Relaxed structures from a DFT study of the aqueous equilibrium [In(H2O)6]³⁺ + C4H4NO2⁻ ⇌ [In(C4H4NO2)(H2O)5]²⁺ + H2O; ligand, in any protonation state: succinimidate

They can include metastable forms and fragments. Learned potentials proposed many of the starting structures.

A dissolved species (4 C, 14 H, 1 In, 1 N and 7 O atoms, charge +2, singlet), relaxed in B3LYP-D4 in a continuum of water:
27
pbc="F F F"
In -0.884 0.043 0.843
O 2.42 0.869 0.674
C 2.029 0.373 -0.387
C 2.886 0.165 -1.616
C 1.939 -0.49 -2.621
C 0.625 -0.584 -1.879
O -0.418 -1.058 -2.341
N 0.746 -0.069 -0.609
H 3.275 1.142 -1.943
H 3.75 -0.46 -1.344
H 1.786 0.098 -3.539
H 2.246 -1.502 -2.926
O -2.547 0.28 2.294
O -1.47 2.099 0.184
O -0.457 -1.99 1.669
O 0.445 0.862 2.392
O -2.305 -0.929 -0.534
H -2.342 -0.023 3.197
H -3.366 -0.181 2.038
H -2.367 2.376 0.442
H -1.407 2.251 -0.776
H -0.03 -1.984 2.544
H -1.232 -2.573 1.753
H 0.181 1.738 2.723
H 1.315 0.978 1.903
H -1.752 -1.052 -1.364
H -3.07 -0.38 -0.778

A dissolved species (4 C, 16 H, 1 In, 1 N and 8 O atoms, charge +2, singlet), relaxed in B3LYP-D4 in a continuum of water:
30
pbc="F F F"
In 0.789 -0.634 0.346
O -2.616 -0.848 0.294
C -2.223 0.228 -0.163
C -3.122 1.302 -0.737
C -2.156 2.408 -1.159
C -0.797 1.883 -0.753
O 0.265 2.497 -0.883
N -0.903 0.619 -0.213
H -3.702 0.872 -1.567
H -3.837 1.611 0.04
H -2.146 2.597 -2.243
H -2.331 3.371 -0.657
O 2.109 1.252 0.554
O -0.595 -2.099 1.433
O 0.214 -2.353 -1.073
O 0.878 0.016 2.573
O 2.623 -1.792 0.738
O 1.707 -0.272 -1.809
H 1.607 1.895 -0.016
H 2.666 -0.426 -1.825
H -0.623 -2.033 2.401
H 1.562 0.701 2.664
H 0.785 -2.426 -1.856
H 2.549 -2.741 0.534
H 1.09 -0.663 3.236
H -1.487 -1.786 1.109
H 0.171 -3.238 -0.674
H 1.595 0.653 -2.091
H 2.946 -1.737 1.655
H 2.982 1.144 0.142

A dissolved species (4 C, 14 H, 1 In, 1 N and 7 O atoms, charge +2, singlet), relaxed in B3LYP-D4 in a continuum of water:
27
pbc="F F F"
In 0.109 -0.717 0.952
O -1.251 -0.736 -2.176
C -0.645 0.318 -1.959
C -0.523 1.463 -2.939
C 0.311 2.503 -2.192
C 0.591 1.855 -0.854
O 1.247 2.369 0.057
N 0.015 0.607 -0.786
H -0.049 1.09 -3.859
H -1.533 1.81 -3.206
H -0.214 3.455 -2.019
H 1.27 2.739 -2.679
O -1.759 0.113 1.858
O -1 -2.295 -0.103
O 1.367 0.702 2.06
O 1.991 -1.714 0.278
O 0.192 -1.994 2.772
H -1.783 0.127 2.831
H 0.889 -2.674 2.748
H 0.983 1.015 2.897
H 1.907 -2.665 0.088
H -1.247 -1.859 -0.975
H 1.422 1.49 1.44
H 2.748 -1.626 0.883
H -1.828 -2.568 0.33
H -2.574 -0.341 1.578
H -0.635 -2.466 2.976

A dissolved species (4 C, 14 H, 1 In, 1 N and 7 O atoms, charge +2, singlet), relaxed in B3LYP-D4 in a continuum of water:
27
pbc="F F F"
In 0.689 -0.577 -0.786
O -1.639 1.917 -0.874
C -1.453 1.523 0.282
C -2.152 2.069 1.506
C -1.601 1.224 2.654
C -0.603 0.306 1.986
O 0.095 -0.527 2.573
N -0.575 0.521 0.627
H -1.918 3.141 1.595
H -3.24 1.98 1.365
H -1.084 1.806 3.432
H -2.363 0.608 3.155
O 2.326 0.945 -0.737
O -0.237 0.44 -2.498
O 1.68 -1.661 0.846
O -0.806 -2.218 -1.062
O 1.97 -1.639 -2.266
H 1.578 -2.457 -2.618
H 2.694 1.176 -1.608
H -1.142 -2.321 -1.969
H 0.389 0.907 -3.079
H 1.622 -2.63 0.784
H -0.503 -3.1 -0.786
H -0.82 1.133 -2.062
H 2.852 -1.885 -1.934
H 3.088 0.701 -0.182
H 1.152 -1.38 1.655

A dissolved species with 12 outer waters (4 C, 38 H, 1 In, 1 N and 19 O atoms, charge +2, singlet), relaxed in B3LYP-D4 in a continuum of water:
63
pbc="F F F"
In 0.679 -0.572 0.595
O 4.054 0.021 0.377
C 3.636 -0.514 -0.653
C 4.481 -0.83 -1.87
C 3.488 -1.449 -2.854
C 2.18 -1.443 -2.096
O 1.104 -1.868 -2.548
N 2.33 -0.902 -0.852
H 4.947 0.099 -2.231
H 5.292 -1.512 -1.571
H 3.361 -0.869 -3.781
H 3.728 -2.483 -3.142
O -0.874 -0.12 2.047
O 0.317 1.358 -0.379
O 1.189 -2.507 1.552
O 2.027 0.38 2.081
O -0.776 -1.664 -0.693
H -1.033 -0.706 2.839
H -1.743 0.248 1.732
H -0.213 2.012 0.163
H -0.125 1.325 -1.274
H 1.331 -2.374 2.532
H 0.465 -3.172 1.429
H 1.744 1.322 2.287
H 2.907 0.404 1.622
H -0.24 -1.823 -1.519
H -1.574 -1.116 -0.953
O -2.782 -0.061 -1.379
H -3.505 -0.409 -1.922
H -2.245 0.541 -1.963
O -2.258 -3.943 3.281
H -3.22 -3.915 3.168
H -1.89 -3.981 2.366
O -1.293 4.086 -3.246
H -2.015 4.308 -3.855
H -0.501 4.48 -3.647
O -0.982 -3.965 0.848
H -0.885 -4.791 0.35
H -1.107 -3.254 0.18
O -1.782 5.049 -0.662
H -1.273 5.866 -0.545
H -1.589 4.756 -1.582
O 1.161 2.829 2.606
H 0.965 2.95 3.547
H 0.302 2.959 2.14
O -3.054 1.061 1.071
H -3.931 0.967 1.472
H -3.113 0.677 0.16
O 1.565 -1.702 4.065
H 0.607 -1.634 4.278
H 1.794 -0.843 3.662
O -1.125 3.053 1.067
H -1.367 3.809 0.472
H -1.928 2.492 1.146
O -0.986 1.391 -2.702
H -1.095 2.325 -2.995
H -0.604 0.875 -3.456
O -1.203 -1.642 4.199
H -1.749 -1.268 4.907
H -1.638 -2.496 3.929
O 0.116 -0.223 -4.608
H -0.532 -0.665 -5.177
H 0.46 -0.926 -4.018

A dissolved species with 12 outer waters (4 C, 40 H, 1 In, 1 N and 20 O atoms, charge +2, singlet), relaxed in B3LYP-D4 in a continuum of water:
66
pbc="F F F"
In -0.351 -0.171 -0.476
O -3.694 0.261 0.163
C -3.259 1.139 -0.584
C -4.062 2.32 -1.086
C -3.099 3.05 -2.019
C -1.835 2.224 -1.952
O -0.808 2.466 -2.602
N -1.974 1.173 -1.086
H -4.97 1.949 -1.583
H -4.379 2.92 -0.22
H -3.438 3.097 -3.065
H -2.862 4.077 -1.702
O 0.954 1.61 0.377
O -1.956 -1.761 0.257
O -0.823 -1.519 -2.282
O -0.854 0.249 1.76
O 1.093 -1.617 0.157
O 0.987 0.551 -2.255
H 0.495 2.499 0.339
H 1.868 0.881 -1.94
H -1.73 -2.066 1.17
H -0.143 0.757 2.178
H -0.086 -1.68 -2.91
H 1.691 -1.99 -0.55
H -0.958 -0.581 2.301
H -2.746 -1.167 0.347
H -1.24 -2.396 -2.104
H 0.465 1.35 -2.534
H 1.683 -1.363 0.933
H 1.809 1.703 -0.107
O 1.48 -1.588 -3.833
H 1.625 -1.57 -4.79
H 1.441 -0.653 -3.527
O -0.003 5.087 -2.122
H 0.914 5.238 -2.396
H -0.248 4.223 -2.517
O 2.793 -2.575 -1.671
H 2.427 -2.321 -2.553
H 2.895 -3.538 -1.686
O -0.284 3.966 0.385
H -0.139 4.453 -0.463
H 0.074 4.544 1.076
O -1.181 -2.164 2.837
H -1.852 -2.308 3.547
H -0.325 -2.515 3.173
O 1.328 -2.965 3.762
H 1.581 -3.879 3.552
H 1.403 -2.903 4.728
O 2.361 1.521 2.816
H 1.834 1.684 2.003
H 1.78 1.768 3.551
O 3.244 1.366 -1.045
H 3.893 2.007 -1.37
H 3.749 0.581 -0.692
O -3.059 -2.536 4.803
H -3.501 -1.708 5.05
H -3.782 -3.126 4.535
O 4.386 -0.878 -0.09
H 3.952 -1.52 -0.693
H 3.931 -1.016 0.767
O -2.176 -3.794 -1.561
H -1.615 -4.544 -1.309
H -2.241 -3.24 -0.75
O 2.679 -1.115 2.179
H 2.307 -1.741 2.84
H 2.55 -0.203 2.539
